Relaxed surfaces of BaTiB2O6 (R-3)

Miller indices refer to the conventional cell with roughly a = 5.0 Å, c = 16.4 Å. A slab's termination, or an adsorbate's site, needn't be the most stable one. Unless it was free, the lattice is the bulk crystal's, which may come from another functional.

A (10-14) slab with O added as an adsorbate (B12Ba6O37Ti6), relaxed in r2SCAN with the first 32 atoms held:
61
Lattice="5.0391 7.988 0 -5.0391 7.988 0 0 0 23.9458" pbc="T T F"
O -0.123 5.759 6.946
O -0.123 13.747 6.946
O 1.149 2.07 7.242
O 1.149 10.058 7.242
O -1.269 2.298 7.506
B -0.004 6.934 7.546
O -1.269 10.286 7.506
B -0.004 14.922 7.546
Ba -2.612 4.872 7.603
Ba 2.427 4.872 7.603
B 0.031 2.557 7.875
O -3.78 7.457 7.893
O 1.259 7.457 7.893
B 0.031 10.545 7.875
O -1.11 7.659 8.036
O 3.929 7.659 8.036
Ti -2.542 8.905 7.965
Ti 2.497 8.905 7.965
O 0.249 3.414 8.93
O 0.249 11.402 8.93
O -2.73 9.212 9.781
O 2.309 9.212 9.781
O -1.517 5.118 10.139
O -1.517 13.106 10.139
O 1.197 5.521 10.366
O 1.197 13.509 10.366
Ba 0 0 10.723
Ti 0 3.994 10.723
Ba 0 7.988 10.723
B -2.482 10.237 10.7
B 2.557 10.237 10.7
Ti 0 11.982 10.723
B -2.559 5.739 10.744
B 2.489 5.737 10.789
O -1.194 2.463 11.09
O -1.2 10.451 11.086
O 1.513 2.873 11.309
O 1.527 10.876 11.296
O -2.319 6.768 11.664
O 2.744 6.699 11.751
O -0.284 4.605 12.537
O -0.233 12.502 12.527
O 1.083 8.348 13.189
O -3.963 8.328 13.423
Ti -2.535 7.098 13.469
O -1.265 8.499 13.542
B -0.017 13.4 13.542
B -0.173 5.406 13.612
Ti 2.572 7.152 13.616
O 3.756 8.589 13.704
B 0.027 9.01 13.825
Ba 2.559 11.102 13.845
B 0.012 1.11 13.949
Ba -2.341 11.056 13.854
O 1.285 13.669 13.898
O 1.197 5.538 14.018
O -1.109 13.904 14.17
O -1.202 5.938 14.277
O 0.179 2.299 14.493
O 0.159 10.152 14.491
O 1.501 6.5 15.066

A (10-14) slab with O added as an adsorbate (B12Ba6O37Ti6), relaxed in r2SCAN with the first 32 atoms held:
61
Lattice="5.0391 7.988 0 -5.0391 7.988 0 0 0 23.9458" pbc="T T F"
O -0.123 5.759 6.946
O -0.123 13.747 6.946
O 1.149 2.07 7.242
O 1.149 10.058 7.242
O -1.269 2.298 7.506
B -0.004 6.934 7.546
O -1.269 10.286 7.506
B -0.004 14.922 7.546
Ba -2.612 4.872 7.603
Ba 2.427 4.872 7.603
B 0.031 2.557 7.875
O -3.78 7.457 7.893
O 1.259 7.457 7.893
B 0.031 10.545 7.875
O -1.11 7.659 8.036
O 3.929 7.659 8.036
Ti -2.542 8.905 7.965
Ti 2.497 8.905 7.965
O 0.249 3.414 8.93
O 0.249 11.402 8.93
O -2.73 9.212 9.781
O 2.309 9.212 9.781
O -1.517 5.118 10.139
O -1.517 13.106 10.139
O 1.197 5.521 10.366
O 1.197 13.509 10.366
Ba 0 0 10.723
Ti 0 3.994 10.723
Ba 0 7.988 10.723
B -2.482 10.237 10.7
B 2.557 10.237 10.7
Ti 0 11.982 10.723
B -2.556 5.742 10.742
B 2.482 5.742 10.745
O -1.199 2.469 11.077
O -1.196 10.455 11.084
O 1.523 2.878 11.304
O 1.514 10.855 11.305
O -2.309 6.77 11.655
O 2.732 6.767 11.662
O -0.253 4.559 12.523
O -0.23 12.551 12.526
O -3.968 8.296 13.357
O 1.065 8.302 13.371
Ti -2.511 7.089 13.467
Ti 2.525 7.081 13.478
O -1.297 8.55 13.546
B -0.034 5.431 13.568
O 3.725 8.528 13.597
B -0.026 13.431 13.57
Ba 2.521 11.136 13.823
Ba -2.333 11.154 13.824
O 1.265 5.684 13.943
B -0.019 9.035 13.884
O 1.269 13.684 13.948
B -0.014 0.92 14.038
O -1.151 5.943 14.182
O -1.151 13.911 14.185
O 0.114 2.413 14.308
O 0.124 10.205 14.495
O 0.171 1.357 15.403

A (10-14) slab with O added as an adsorbate (B12Ba6O37Ti6), relaxed in r2SCAN with the first 32 atoms held:
61
Lattice="5.0391 7.988 0 -5.0391 7.988 0 0 0 23.9458" pbc="T T F"
O -0.123 5.759 6.946
O -0.123 13.747 6.946
O 1.149 2.07 7.242
O 1.149 10.058 7.242
O -1.269 2.298 7.506
B -0.004 6.934 7.546
O -1.269 10.286 7.506
B -0.004 14.922 7.546
Ba -2.612 4.872 7.603
Ba 2.427 4.872 7.603
B 0.031 2.557 7.875
O -3.78 7.457 7.893
O 1.259 7.457 7.893
B 0.031 10.545 7.875
O -1.11 7.659 8.036
O 3.929 7.659 8.036
Ti -2.542 8.905 7.965
Ti 2.497 8.905 7.965
O 0.249 3.414 8.93
O 0.249 11.402 8.93
O -2.73 9.212 9.781
O 2.309 9.212 9.781
O -1.517 5.118 10.139
O -1.517 13.106 10.139
O 1.197 5.521 10.366
O 1.197 13.509 10.366
Ba 0 0 10.723
Ti 0 3.994 10.723
Ba 0 7.988 10.723
B -2.482 10.237 10.7
B 2.557 10.237 10.7
Ti 0 11.982 10.723
B -2.559 5.739 10.75
B 2.487 5.749 10.781
O -1.201 2.479 11.088
O -1.201 10.466 11.075
O 1.507 2.845 11.323
O 1.513 10.841 11.321
O 2.733 6.736 11.722
O -2.323 6.761 11.679
O -0.227 4.585 12.547
O -0.242 12.536 12.531
O 4.329 8.169 13.269
O -0.906 8.358 13.268
Ti -2.325 6.984 13.523
B 0.062 5.425 13.594
Ti 2.837 6.962 13.642
O 1.423 8.554 13.576
B 0.07 13.325 13.595
O 1.359 5.727 13.909
B 0.054 9.087 13.907
Ba 2.727 11.042 13.881
Ba -2.442 11.096 13.86
O 1.374 13.646 13.866
B 0.259 0.93 13.951
O -3.472 8.38 13.951
O -1.028 5.879 14.328
O 0.065 2.151 14.434
O -1.009 13.725 14.377
O -0.012 10.215 14.553
O 2.184 8.345 14.818

A (10-14) slab with O added as an adsorbate (B12Ba6O37Ti6), relaxed in r2SCAN with the first 32 atoms held:
61
Lattice="5.0391 7.988 0 -5.0391 7.988 0 0 0 23.9458" pbc="T T F"
O -0.123 5.759 6.946
O -0.123 13.747 6.946
O 1.149 2.07 7.242
O 1.149 10.058 7.242
O -1.269 2.298 7.506
B -0.004 6.934 7.546
O -1.269 10.286 7.506
B -0.004 14.922 7.546
Ba -2.612 4.872 7.603
Ba 2.427 4.872 7.603
B 0.031 2.557 7.875
O -3.78 7.457 7.893
O 1.259 7.457 7.893
B 0.031 10.545 7.875
O -1.11 7.659 8.036
O 3.929 7.659 8.036
Ti -2.542 8.905 7.965
Ti 2.497 8.905 7.965
O 0.249 3.414 8.93
O 0.249 11.402 8.93
O -2.73 9.212 9.781
O 2.309 9.212 9.781
O -1.517 5.118 10.139
O -1.517 13.106 10.139
O 1.197 5.521 10.366
O 1.197 13.509 10.366
Ba 0 0 10.723
Ti 0 3.994 10.723
Ba 0 7.988 10.723
B -2.482 10.237 10.7
B 2.557 10.237 10.7
Ti 0 11.982 10.723
B 2.479 5.736 10.743
B -2.559 5.74 10.751
O -1.197 2.464 11.081
O -1.197 10.463 11.081
O 1.515 2.865 11.312
O 1.514 10.853 11.313
O -2.316 6.767 11.687
O 2.705 6.756 11.662
O -0.279 4.567 12.511
O -0.183 12.605 12.524
O 4.284 8.058 13.274
O -0.852 8.324 13.398
Ti 2.661 6.967 13.498
Ti -2.319 7.084 13.516
B -0.019 5.374 13.585
B -0.007 13.448 13.595
O 1.534 8.44 13.696
O -3.515 8.603 13.806
O 1.271 5.741 13.865
B 0.259 9.015 13.937
Ba -2.288 11.128 13.911
Ba 2.623 11.235 13.928
O 1.261 13.878 13.907
B 0.176 0.791 13.962
O -1.139 5.828 14.276
O -1.148 13.73 14.33
O 0.162 10.204 14.505
O -0.396 1.786 14.734
O 0.385 2.993 15.003

A (10-14) slab with O added as an adsorbate (B12Ba6O37Ti6), relaxed in r2SCAN with the first 32 atoms held:
61
Lattice="5.0391 7.988 0 -5.0391 7.988 0 0 0 23.9458" pbc="T T F"
O -0.123 5.759 6.946
O -0.123 13.747 6.946
O 1.149 2.07 7.242
O 1.149 10.058 7.242
O -1.269 2.298 7.506
B -0.004 6.934 7.546
O -1.269 10.286 7.506
B -0.004 14.922 7.546
Ba -2.612 4.872 7.603
Ba 2.427 4.872 7.603
B 0.031 2.557 7.875
O -3.78 7.457 7.893
O 1.259 7.457 7.893
B 0.031 10.545 7.875
O -1.11 7.659 8.036
O 3.929 7.659 8.036
Ti -2.542 8.905 7.965
Ti 2.497 8.905 7.965
O 0.249 3.414 8.93
O 0.249 11.402 8.93
O -2.73 9.212 9.781
O 2.309 9.212 9.781
O -1.517 5.118 10.139
O -1.517 13.106 10.139
O 1.197 5.521 10.366
O 1.197 13.509 10.366
Ba 0 0 10.723
Ti 0 3.994 10.723
Ba 0 7.988 10.723
B -2.482 10.237 10.7
B 2.557 10.237 10.7
Ti 0 11.982 10.723
B -2.559 5.738 10.744
B 2.483 5.743 10.727
O -1.198 2.473 11.084
O -1.198 10.455 11.076
O 1.51 2.857 11.305
O 1.517 10.857 11.312
O 2.728 6.797 11.612
O -2.292 6.762 11.658
O -0.192 4.558 12.538
O -0.299 12.635 12.498
Ti 2.519 7.119 13.405
O 1.129 8.302 13.353
Ti -2.442 7 13.487
O -3.877 8.226 13.51
O -1.223 8.519 13.501
O 3.837 8.483 13.46
B 0.081 5.424 13.568
B 0.087 13.215 13.704
B 0.046 0.981 13.923
O 1.416 5.655 13.902
B 0.018 9.038 13.863
Ba -2.414 10.977 13.85
Ba 2.706 11.068 13.861
O 1.444 13.535 13.877
O -0.986 5.972 14.223
O -0.921 14.264 14.361
O 0.128 2.148 14.54
O 0.191 10.19 14.475
O -0.741 12.87 14.869
